Relaxed structures from a DFT study of dicobalt hexacarbonyl tert-butylacetylene adsorbed on TiN(111), with a full layer of O in the places of the next N

They can include metastable forms and reference structures, such as a clean host or a free molecule. Learned potentials proposed many of the starting structures, and made any amorphous part.

A slab (C12Co2H10N57O44Ti76), relaxed in r2SCAN+rVV10 with the first 76 atoms held:
201
Lattice="13.0203 0 0 -6.5102 11.2759 0 0 0 33" pbc="T T F"
O 1.713 0.198 5
O 6.853 0.791 5
O 11.992 1.385 5
O 4.112 1.978 5
O 9.251 2.572 5
O 1.371 3.165 5
O 6.51 3.759 5
O -1.371 4.352 5
O 3.769 4.946 5
O 8.909 5.539 5
O 1.028 6.133 5
O 6.168 6.726 5
O -1.713 7.319 5
O 3.426 7.913 5
O -4.454 8.506 5
O 0.685 9.1 5
O 5.825 9.693 5
O -2.056 10.287 5
O 3.084 10.88 5
Ti 3.426 0.396 5.95
Ti 8.566 0.989 5.95
Ti 0.685 1.583 5.95
Ti 5.825 2.176 5.95
Ti 10.964 2.769 5.95
Ti 3.084 3.363 5.95
Ti 8.223 3.957 5.95
Ti 0.343 4.55 5.95
Ti 5.482 5.143 5.95
Ti -2.398 5.737 5.95
Ti 2.741 6.33 5.95
Ti 7.881 6.924 5.95
Ti 0 7.517 5.95
Ti 5.14 8.111 5.95
Ti -2.741 8.704 5.95
Ti 2.398 9.298 5.95
Ti -5.482 9.891 5.95
Ti -0.343 10.485 5.95
Ti 4.797 11.078 5.95
N 0 0 7.17
N 5.14 0.594 7.17
N 10.279 1.187 7.17
N 2.398 1.78 7.17
N 7.538 2.374 7.17
N -0.343 2.967 7.17
N 4.797 3.561 7.17
N 9.937 4.154 7.17
N 2.056 4.748 7.17
N 7.195 5.341 7.17
N -0.685 5.935 7.17
N 4.454 6.528 7.17
N -3.426 7.122 7.17
N 1.713 7.715 7.17
N 6.853 8.309 7.17
N -1.028 8.902 7.17
N 4.112 9.495 7.17
N -3.769 10.089 7.17
N 1.371 10.682 7.17
Ti 1.713 0.198 8.389
Ti 6.853 0.791 8.389
Ti 11.992 1.385 8.389
Ti 4.112 1.978 8.389
Ti 9.251 2.572 8.389
Ti 1.371 3.165 8.389
Ti 6.51 3.759 8.389
Ti -1.371 4.352 8.389
Ti 3.769 4.946 8.389
Ti 8.909 5.539 8.389
Ti 1.028 6.133 8.389
Ti 6.168 6.726 8.389
Ti -1.713 7.319 8.389
Ti 3.426 7.913 8.389
Ti -4.454 8.506 8.389
Ti 0.685 9.1 8.389
Ti 5.825 9.693 8.389
Ti -2.056 10.287 8.389
Ti 3.084 10.88 8.389
N 3.426 0.395 9.608
N 8.566 0.988 9.607
N 0.685 1.581 9.606
N 5.825 2.175 9.606
N 10.964 2.769 9.606
N 3.084 3.361 9.606
N 8.225 3.956 9.607
N 0.343 4.548 9.605
N 5.482 5.142 9.607
N -2.399 5.737 9.606
N 2.743 6.33 9.606
N 7.881 6.924 9.608
N -0.001 7.518 9.605
N 5.14 8.111 9.607
N -2.742 8.704 9.607
N 2.399 9.297 9.607
N -5.482 9.89 9.608
N -0.342 10.484 9.606
N 4.797 11.077 9.608
Ti 0.001 -0.001 10.814
Ti 5.14 0.592 10.809
Ti 10.279 1.187 10.812
Ti 2.397 1.78 10.815
Ti 7.537 2.373 10.811
Ti -0.344 2.964 10.811
Ti 4.796 3.559 10.813
Ti 9.938 4.154 10.815
Ti 2.056 4.747 10.81
Ti 7.196 5.339 10.811
Ti -0.683 5.933 10.81
Ti 4.457 6.527 10.81
Ti -3.426 7.121 10.815
Ti 1.712 7.712 10.81
Ti 6.851 8.308 10.815
Ti -1.029 8.903 10.811
Ti 4.112 9.493 10.815
Ti -3.769 10.087 10.815
Ti 1.372 10.681 10.812
N 1.029 6.132 12.047
N 1.713 0.195 12.057
N 6.853 0.791 12.054
N 11.993 1.383 12.057
N 4.112 1.976 12.056
N 9.251 2.569 12.056
N 1.374 3.16 12.053
N 6.512 3.756 12.055
N -1.373 4.35 12.052
N 3.77 4.941 12.053
N 8.908 5.537 12.056
N 6.167 6.725 12.057
N -1.716 7.319 12.054
N 3.429 7.914 12.056
N -4.452 8.505 12.059
N 0.688 9.1 12.052
N 5.825 9.69 12.059
N -2.056 10.284 12.057
N 3.084 10.879 12.057
Ti 3.43 0.392 13.295
Ti 8.573 0.986 13.3
Ti 0.688 1.578 13.301
Ti 5.829 2.171 13.302
Ti 10.972 2.764 13.301
Ti 3.086 3.361 13.311
Ti 8.228 3.954 13.298
Ti 0.344 4.542 13.267
Ti 5.489 5.141 13.295
Ti -2.391 5.732 13.3
Ti 2.746 6.327 13.28
Ti 7.886 6.918 13.296
Ti 0.002 7.513 13.279
Ti 5.145 8.106 13.315
Ti -2.738 8.7 13.313
Ti 2.4 9.292 13.309
Ti -5.479 9.888 13.3
Ti -0.343 10.481 13.296
Ti 4.802 11.074 13.297
O 0.001 -0.001 14.225
O 5.142 0.591 14.222
O 10.278 1.187 14.224
O 2.399 1.781 14.225
O 7.538 2.371 14.222
O -0.342 2.967 14.225
O 4.799 3.558 14.217
O 9.938 4.152 14.225
O 2.056 4.744 14.218
O 7.195 5.337 14.223
O -0.685 5.932 14.218
O 4.452 6.521 14.222
O -3.424 7.116 14.223
O 1.714 7.712 14.22
O 6.853 8.304 14.224
O -1.023 8.9 14.222
O 4.109 9.492 14.222
O -3.767 10.086 14.225
O 1.368 10.681 14.215
H 0.978 6.027 15.824
H -1.545 4.618 16.669
H 0.542 3.115 16.906
C 1.027 6.111 16.89
O 3.71 3.612 17.109
O 4.461 7.885 17.059
O -2.1 8.102 17.073
O 1.906 9.857 17.054
C 3.224 4.552 17.544
C 3.691 7.164 17.5
C -1.069 7.856 17.505
C 1.363 8.948 17.485
C -1.664 4.565 17.754
C 0.342 3.093 17.98
H 10.722 3.707 17.989
C 0.574 5.542 18.015
H -2.177 5.466 18.093
Co 2.486 6.019 18.149
Co 0.53 7.509 18.126
H -0.335 2.261 18.185
H 1.279 2.905 18.506
C -0.302 4.406 18.45
C 2.768 5.902 19.908
C 0.323 7.766 19.88
C -0.491 4.378 19.964
H -1.114 3.528 20.249
H -0.98 5.288 20.315
H 0.467 4.283 20.478
O 2.933 5.822 21.035
O 0.194 7.917 21.005

A slab (C12Co2H10N57O44Ti76), relaxed in r2SCAN+rVV10 with the first 76 atoms held:
201
Lattice="13.0203 0 0 -6.5102 11.2759 0 0 0 33" pbc="T T F"
O 1.713 0.198 5
O 6.853 0.791 5
O 11.992 1.385 5
O 4.112 1.978 5
O 9.251 2.572 5
O 1.371 3.165 5
O 6.51 3.759 5
O -1.371 4.352 5
O 3.769 4.946 5
O 8.909 5.539 5
O 1.028 6.133 5
O 6.168 6.726 5
O -1.713 7.319 5
O 3.426 7.913 5
O -4.454 8.506 5
O 0.685 9.1 5
O 5.825 9.693 5
O -2.056 10.287 5
O 3.084 10.88 5
Ti 3.426 0.396 5.95
Ti 8.566 0.989 5.95
Ti 0.685 1.583 5.95
Ti 5.825 2.176 5.95
Ti 10.964 2.769 5.95
Ti 3.084 3.363 5.95
Ti 8.223 3.957 5.95
Ti 0.343 4.55 5.95
Ti 5.482 5.143 5.95
Ti -2.398 5.737 5.95
Ti 2.741 6.33 5.95
Ti 7.881 6.924 5.95
Ti 0 7.517 5.95
Ti 5.14 8.111 5.95
Ti -2.741 8.704 5.95
Ti 2.398 9.298 5.95
Ti -5.482 9.891 5.95
Ti -0.343 10.485 5.95
Ti 4.797 11.078 5.95
N 0 0 7.17
N 5.14 0.594 7.17
N 10.279 1.187 7.17
N 2.398 1.78 7.17
N 7.538 2.374 7.17
N -0.343 2.967 7.17
N 4.797 3.561 7.17
N 9.937 4.154 7.17
N 2.056 4.748 7.17
N 7.195 5.341 7.17
N -0.685 5.935 7.17
N 4.454 6.528 7.17
N -3.426 7.122 7.17
N 1.713 7.715 7.17
N 6.853 8.309 7.17
N -1.028 8.902 7.17
N 4.112 9.495 7.17
N -3.769 10.089 7.17
N 1.371 10.682 7.17
Ti 1.713 0.198 8.389
Ti 6.853 0.791 8.389
Ti 11.992 1.385 8.389
Ti 4.112 1.978 8.389
Ti 9.251 2.572 8.389
Ti 1.371 3.165 8.389
Ti 6.51 3.759 8.389
Ti -1.371 4.352 8.389
Ti 3.769 4.946 8.389
Ti 8.909 5.539 8.389
Ti 1.028 6.133 8.389
Ti 6.168 6.726 8.389
Ti -1.713 7.319 8.389
Ti 3.426 7.913 8.389
Ti -4.454 8.506 8.389
Ti 0.685 9.1 8.389
Ti 5.825 9.693 8.389
Ti -2.056 10.287 8.389
Ti 3.084 10.88 8.389
N 3.417 0.399 9.608
N 8.549 0.987 9.598
N 0.684 1.583 9.605
N 5.824 2.176 9.606
N 10.973 2.77 9.612
N 3.079 3.355 9.611
N 8.23 3.954 9.613
N 0.343 4.54 9.611
N 5.479 5.139 9.611
N -2.397 5.734 9.61
N 2.748 6.348 9.598
N 7.88 6.928 9.612
N -0.002 7.509 9.613
N 5.142 8.112 9.606
N -2.728 8.688 9.597
N 2.406 9.299 9.612
N -5.487 9.898 9.61
N -0.348 10.49 9.611
N 4.805 11.085 9.608
Ti 5.107 0.602 10.823
Ti 10.236 1.186 10.781
Ti 7.526 2.371 10.814
Ti 4.783 3.548 10.829
Ti 9.954 4.147 10.836
Ti 2.073 4.787 10.779
Ti 7.196 5.34 10.793
Ti -0.677 5.903 10.826
Ti 4.459 6.539 10.813
Ti -3.419 7.113 10.819
Ti 1.709 7.724 10.812
Ti 6.851 8.326 10.832
Ti -1.02 8.902 10.815
Ti 4.137 9.516 10.818
Ti -3.743 10.05 10.776
Ti 1.366 10.676 10.812
Ti 0.017 0.042 10.868
Ti 2.354 1.773 10.867
Ti -0.315 2.932 10.878
N 1.75 0.146 11.995
N 11.935 1.38 12.007
N 4.116 1.978 12.05
N 1.393 3.22 12.006
N 6.844 0.791 12.059
N 9.252 2.56 12.058
N 6.51 3.759 12.059
N -1.369 4.351 12.063
N 3.762 4.955 12.051
N 8.909 5.537 12.062
N 1.038 6.13 12.058
N 6.169 6.726 12.059
N -1.709 7.311 12.062
N 3.431 7.918 12.058
N -4.442 8.508 12.053
N 0.685 9.099 12.063
N 5.823 9.689 12.051
N -2.06 10.275 12.053
N 3.076 10.888 12.052
Ti 3.388 0.399 13.202
Ti 11.012 2.739 13.231
Ti 3.039 3.341 13.205
Ti 0.359 4.5 13.231
Ti -5.474 9.929 13.204
Ti 4.831 11.113 13.205
Ti 8.616 0.998 13.333
Ti 5.797 2.167 13.342
Ti 8.237 3.956 13.299
Ti 5.482 5.133 13.296
Ti -2.375 5.713 13.343
Ti 2.727 6.285 13.332
Ti 7.879 6.923 13.296
Ti -0.007 7.51 13.305
Ti 5.152 8.138 13.341
Ti -2.768 8.736 13.326
Ti 2.41 9.293 13.298
Ti -0.339 10.491 13.299
O 5.134 0.59 14.226
O 10.292 1.176 14.245
O 7.53 2.365 14.224
O 4.795 3.562 14.213
O 9.935 4.152 14.22
O 2.063 4.733 14.244
O 7.193 5.339 14.226
O -0.682 5.936 14.225
O 4.454 6.535 14.223
O -3.421 7.121 14.228
O 1.719 7.712 14.225
O 6.855 8.31 14.223
O -1.033 8.902 14.228
O 4.11 9.498 14.216
O 1.372 10.687 14.225
O 0.01 0.018 14.322
O 2.378 1.776 14.32
O -3.782 10.105 14.26
O -0.329 2.95 14.405
Ti 0.703 1.56 15.018
H -4.56 11.179 16.03
C 1.483 0.529 16.805
O 10.691 2.637 16.84
O 0.522 4.78 16.841
C 11.54 1.9 17.026
O 4.555 2.672 17.008
C 0.99 3.759 17.027
O 5.079 9.448 17.015
C 3.456 2.522 17.25
C 5.529 10.463 17.258
H -4.478 9.063 17.484
H -2.457 10.674 17.575
Co -0.258 0.763 17.696
Co 1.742 2.267 17.693
C 1.617 0.351 18.141
C -4.608 9.227 18.556
C -2.645 10.784 18.645
H 7.362 9.072 18.808
H 4.24 0.481 18.967
C -4.14 10.632 18.973
H -4.019 8.478 19.089
H -2.081 10.012 19.171
C 12.252 0.914 19.387
C 1.755 2.794 19.386
O 11.918 1.011 20.474
O 1.77 3.137 20.474
C -4.36 10.824 20.472
H -5.41 10.7 20.741
H 2.479 0.534 20.801
H -3.784 10.078 21.022

A slab (C12Co2H10N57O44Ti76), relaxed in r2SCAN+rVV10 with the first 76 atoms held:
201
Lattice="13.0203 0 0 -6.5102 11.2759 0 0 0 33" pbc="T T F"
O 1.713 0.198 5
O 6.853 0.791 5
O 11.992 1.385 5
O 4.112 1.978 5
O 9.251 2.572 5
O 1.371 3.165 5
O 6.51 3.759 5
O -1.371 4.352 5
O 3.769 4.946 5
O 8.909 5.539 5
O 1.028 6.133 5
O 6.168 6.726 5
O -1.713 7.319 5
O 3.426 7.913 5
O -4.454 8.506 5
O 0.685 9.1 5
O 5.825 9.693 5
O -2.056 10.287 5
O 3.084 10.88 5
Ti 3.426 0.396 5.95
Ti 8.566 0.989 5.95
Ti 0.685 1.583 5.95
Ti 5.825 2.176 5.95
Ti 10.964 2.769 5.95
Ti 3.084 3.363 5.95
Ti 8.223 3.957 5.95
Ti 0.343 4.55 5.95
Ti 5.482 5.143 5.95
Ti -2.398 5.737 5.95
Ti 2.741 6.33 5.95
Ti 7.881 6.924 5.95
Ti 0 7.517 5.95
Ti 5.14 8.111 5.95
Ti -2.741 8.704 5.95
Ti 2.398 9.298 5.95
Ti -5.482 9.891 5.95
Ti -0.343 10.485 5.95
Ti 4.797 11.078 5.95
N 0 0 7.17
N 5.14 0.594 7.17
N 10.279 1.187 7.17
N 2.398 1.78 7.17
N 7.538 2.374 7.17
N -0.343 2.967 7.17
N 4.797 3.561 7.17
N 9.937 4.154 7.17
N 2.056 4.748 7.17
N 7.195 5.341 7.17
N -0.685 5.935 7.17
N 4.454 6.528 7.17
N -3.426 7.122 7.17
N 1.713 7.715 7.17
N 6.853 8.309 7.17
N -1.028 8.902 7.17
N 4.112 9.495 7.17
N -3.769 10.089 7.17
N 1.371 10.682 7.17
Ti 1.713 0.198 8.389
Ti 6.853 0.791 8.389
Ti 11.992 1.385 8.389
Ti 4.112 1.978 8.389
Ti 9.251 2.572 8.389
Ti 1.371 3.165 8.389
Ti 6.51 3.759 8.389
Ti -1.371 4.352 8.389
Ti 3.769 4.946 8.389
Ti 8.909 5.539 8.389
Ti 1.028 6.133 8.389
Ti 6.168 6.726 8.389
Ti -1.713 7.319 8.389
Ti 3.426 7.913 8.389
Ti -4.454 8.506 8.389
Ti 0.685 9.1 8.389
Ti 5.825 9.693 8.389
Ti -2.056 10.287 8.389
Ti 3.084 10.88 8.389
N 3.427 0.395 9.607
N 8.566 0.988 9.607
N 0.685 1.581 9.606
N 5.825 2.176 9.608
N 10.964 2.769 9.606
N 3.085 3.362 9.607
N 8.224 3.956 9.608
N 0.342 4.548 9.605
N 5.483 5.142 9.607
N -2.399 5.735 9.606
N 2.743 6.33 9.606
N 7.881 6.923 9.608
N 0 7.517 9.605
N 5.14 8.11 9.606
N -2.742 8.703 9.606
N 2.399 9.297 9.606
N -5.482 9.89 9.606
N -0.342 10.484 9.606
N 4.797 11.078 9.607
Ti 5.142 0.591 10.812
Ti 10.28 1.188 10.813
Ti 2.399 1.779 10.812
Ti 7.538 2.372 10.812
Ti -0.344 2.964 10.811
Ti 4.797 3.56 10.815
Ti 9.936 4.153 10.815
Ti 2.055 4.747 10.811
Ti 7.194 5.34 10.813
Ti -0.683 5.934 10.81
Ti 4.457 6.526 10.81
Ti -3.425 7.12 10.814
Ti 1.713 7.713 10.81
Ti 6.853 8.308 10.812
Ti -1.03 8.902 10.81
Ti 4.111 9.494 10.813
Ti -3.769 10.086 10.814
Ti 1.371 10.68 10.815
Ti -6.509 11.273 10.812
N 1.029 6.129 12.047
N 1.714 0.195 12.055
N 6.853 0.79 12.057
N 11.992 1.384 12.057
N 4.112 1.976 12.057
N 9.252 2.569 12.058
N 1.374 3.161 12.053
N 6.511 3.757 12.059
N -1.372 4.348 12.055
N 3.772 4.941 12.055
N 8.909 5.537 12.056
N 6.168 6.722 12.057
N -1.716 7.317 12.052
N 3.427 7.914 12.052
N -4.454 8.504 12.056
N 0.688 9.101 12.052
N 5.827 9.691 12.055
N -2.055 10.284 12.056
N 3.084 10.878 12.057
Ti 3.431 0.391 13.299
Ti 8.57 0.985 13.299
Ti 0.688 1.577 13.295
Ti 5.83 2.17 13.301
Ti 10.97 2.765 13.311
Ti 3.085 3.36 13.308
Ti 8.227 3.952 13.301
Ti 0.345 4.544 13.279
Ti 5.486 5.141 13.312
Ti -2.391 5.734 13.301
Ti 2.747 6.326 13.278
Ti 7.887 6.92 13.296
Ti 0.001 7.517 13.267
Ti 5.146 8.105 13.297
Ti -2.734 8.7 13.3
Ti 2.402 9.292 13.31
Ti -5.478 9.886 13.3
Ti -0.341 10.479 13.299
Ti 4.801 11.073 13.297
O 5.14 0.589 14.224
O 10.281 1.185 14.224
O 2.397 1.776 14.216
O 7.538 2.371 14.224
O -0.337 2.965 14.222
O 4.795 3.557 14.221
O 9.937 4.154 14.222
O 2.057 4.745 14.219
O 7.195 5.339 14.224
O -0.684 5.932 14.218
O 4.452 6.529 14.222
O -3.424 7.118 14.225
O 1.714 7.714 14.217
O 6.853 8.306 14.224
O -1.027 8.896 14.225
O 4.113 9.491 14.217
O -3.768 10.085 14.224
O 1.371 10.676 14.225
O -6.509 11.273 14.223
H 0.98 6.211 15.817
H -1.785 7.086 16.618
C 1.037 6.159 16.885
H -0.067 8.993 16.872
O 2.691 2.693 17.09
O -1.591 3.547 17.08
O 4.765 5.181 17.068
O 3.119 9.191 17.106
C 1.967 3.47 17.513
C -0.641 4.013 17.516
C 3.857 5.72 17.508
C 2.841 8.17 17.539
C -1.928 7.114 17.7
H -2.732 7.819 17.922
C -0.281 8.977 17.943
H -2.244 6.125 18.035
C 0.463 6.632 17.999
Co 0.843 4.703 18.139
Co 2.432 6.581 18.148
H -1.12 9.649 18.135
C -0.641 7.558 18.414
H 0.589 9.359 18.48
C 0.688 4.429 19.895
C 2.67 6.77 19.907
C -0.854 7.551 19.925
H -1.642 8.256 20.197
H -1.15 6.561 20.273
H 0.057 7.842 20.451
O 0.589 4.268 21.022
O 2.806 6.894 21.034

A slab (C12Co2H10N57O44Ti76), relaxed in r2SCAN+rVV10 with the first 76 atoms held:
201
Lattice="13.0203 0 0 -6.5102 11.2759 0 0 0 33" pbc="T T F"
O 1.713 0.198 5
O 6.853 0.791 5
O 11.992 1.385 5
O 4.112 1.978 5
O 9.251 2.572 5
O 1.371 3.165 5
O 6.51 3.759 5
O -1.371 4.352 5
O 3.769 4.946 5
O 8.909 5.539 5
O 1.028 6.133 5
O 6.168 6.726 5
O -1.713 7.319 5
O 3.426 7.913 5
O -4.454 8.506 5
O 0.685 9.1 5
O 5.825 9.693 5
O -2.056 10.287 5
O 3.084 10.88 5
Ti 3.426 0.396 5.95
Ti 8.566 0.989 5.95
Ti 0.685 1.583 5.95
Ti 5.825 2.176 5.95
Ti 10.964 2.769 5.95
Ti 3.084 3.363 5.95
Ti 8.223 3.957 5.95
Ti 0.343 4.55 5.95
Ti 5.482 5.143 5.95
Ti -2.398 5.737 5.95
Ti 2.741 6.33 5.95
Ti 7.881 6.924 5.95
Ti 0 7.517 5.95
Ti 5.14 8.111 5.95
Ti -2.741 8.704 5.95
Ti 2.398 9.298 5.95
Ti -5.482 9.891 5.95
Ti -0.343 10.485 5.95
Ti 4.797 11.078 5.95
N 0 0 7.17
N 5.14 0.594 7.17
N 10.279 1.187 7.17
N 2.398 1.78 7.17
N 7.538 2.374 7.17
N -0.343 2.967 7.17
N 4.797 3.561 7.17
N 9.937 4.154 7.17
N 2.056 4.748 7.17
N 7.195 5.341 7.17
N -0.685 5.935 7.17
N 4.454 6.528 7.17
N -3.426 7.122 7.17
N 1.713 7.715 7.17
N 6.853 8.309 7.17
N -1.028 8.902 7.17
N 4.112 9.495 7.17
N -3.769 10.089 7.17
N 1.371 10.682 7.17
Ti 1.713 0.198 8.389
Ti 6.853 0.791 8.389
Ti 11.992 1.385 8.389
Ti 4.112 1.978 8.389
Ti 9.251 2.572 8.389
Ti 1.371 3.165 8.389
Ti 6.51 3.759 8.389
Ti -1.371 4.352 8.389
Ti 3.769 4.946 8.389
Ti 8.909 5.539 8.389
Ti 1.028 6.133 8.389
Ti 6.168 6.726 8.389
Ti -1.713 7.319 8.389
Ti 3.426 7.913 8.389
Ti -4.454 8.506 8.389
Ti 0.685 9.1 8.389
Ti 5.825 9.693 8.389
Ti -2.056 10.287 8.389
Ti 3.084 10.88 8.389
N 3.427 0.395 9.608
N 8.566 0.989 9.606
N 0.686 1.582 9.606
N 5.825 2.176 9.608
N 10.964 2.768 9.605
N 3.084 3.361 9.606
N 8.223 3.956 9.606
N 0.344 4.549 9.605
N 5.482 5.142 9.607
N -2.399 5.737 9.606
N 2.741 6.33 9.606
N 7.88 6.923 9.607
N 0 7.517 9.607
N 5.139 8.11 9.606
N -2.74 8.704 9.607
N 2.399 9.297 9.607
N -5.482 9.891 9.607
N -0.343 10.483 9.608
N 4.798 11.076 9.605
Ti -0.001 0 10.814
Ti 5.141 0.592 10.812
Ti 10.28 1.183 10.81
Ti 2.399 1.779 10.815
Ti 7.539 2.373 10.815
Ti -0.344 2.967 10.811
Ti 4.794 3.559 10.813
Ti 9.938 4.153 10.81
Ti 2.058 4.746 10.811
Ti 7.196 5.339 10.813
Ti -0.685 5.931 10.811
Ti 4.455 6.528 10.812
Ti -3.428 7.123 10.81
Ti 1.713 7.714 10.812
Ti 6.852 8.307 10.812
Ti -1.028 8.9 10.815
Ti 4.113 9.495 10.814
Ti -3.768 10.086 10.814
Ti 1.37 10.683 10.813
N -1.369 4.351 12.047
N 1.714 0.195 12.056
N 6.853 0.788 12.057
N 11.995 1.379 12.052
N 4.112 1.977 12.058
N 9.248 2.57 12.053
N 1.374 3.162 12.054
N 6.511 3.756 12.057
N 3.769 4.942 12.057
N 8.907 5.535 12.053
N 1.028 6.133 12.053
N 6.167 6.725 12.055
N -1.712 7.321 12.056
N 3.428 7.911 12.055
N -4.452 8.504 12.057
N 0.686 9.098 12.057
N 5.825 9.691 12.056
N -2.056 10.284 12.059
N 3.084 10.879 12.056
Ti 3.432 0.391 13.301
Ti 8.572 0.983 13.299
Ti 0.687 1.58 13.3
Ti 5.829 2.171 13.298
Ti 10.967 2.761 13.268
Ti 3.087 3.36 13.312
Ti 8.229 3.952 13.312
Ti 0.348 4.545 13.28
Ti 5.486 5.139 13.297
Ti -2.396 5.734 13.277
Ti 2.747 6.325 13.295
Ti 7.885 6.923 13.296
Ti 0.004 7.51 13.309
Ti 5.144 8.107 13.301
Ti -2.739 8.699 13.313
Ti 2.403 9.293 13.298
Ti -5.48 9.888 13.294
Ti -0.337 10.482 13.301
Ti 4.799 11.076 13.3
O 0 -0.001 14.225
O 5.14 0.59 14.224
O 10.282 1.186 14.225
O 2.397 1.776 14.222
O 7.542 2.373 14.225
O -0.342 2.965 14.218
O 4.796 3.559 14.224
O 9.935 4.15 14.218
O 2.053 4.748 14.223
O 7.196 5.34 14.217
O -0.685 5.932 14.22
O 4.454 6.526 14.223
O -3.428 7.114 14.223
O 1.716 7.711 14.217
O 6.853 8.305 14.224
O -1.025 8.897 14.221
O 4.113 9.493 14.224
O -3.769 10.085 14.224
O 1.373 10.68 14.224
H -1.408 4.262 15.821
H -0.816 1.443 16.628
H 9.698 1.987 16.89
C -1.398 4.346 16.888
O 2.169 3.373 17.093
O 7.953 4.635 17.094
O 0.782 7.511 17.099
O -2.415 8.069 17.054
C 1.292 3.965 17.528
C 8.976 4.909 17.528
C 0.466 6.497 17.522
C -2.429 7.014 17.495
C 12.254 1.303 17.711
H 12.038 0.256 17.933
H 0.25 1.517 18.042
C 9.821 1.814 17.962
C -1.528 3.618 18.005
Co -0.047 4.909 18.146
Co -2.467 5.351 18.141
H 9.651 0.753 18.159
C 11.233 2.204 18.426
H 9.061 2.384 18.497
C 11.348 2.027 19.937
C 0.26 4.913 19.905
C -2.757 5.468 19.898
H 11.117 0.996 20.213
H -0.661 2.252 20.282
H 10.652 2.683 20.462
O 0.444 4.909 21.032
O -2.937 5.524 21.024
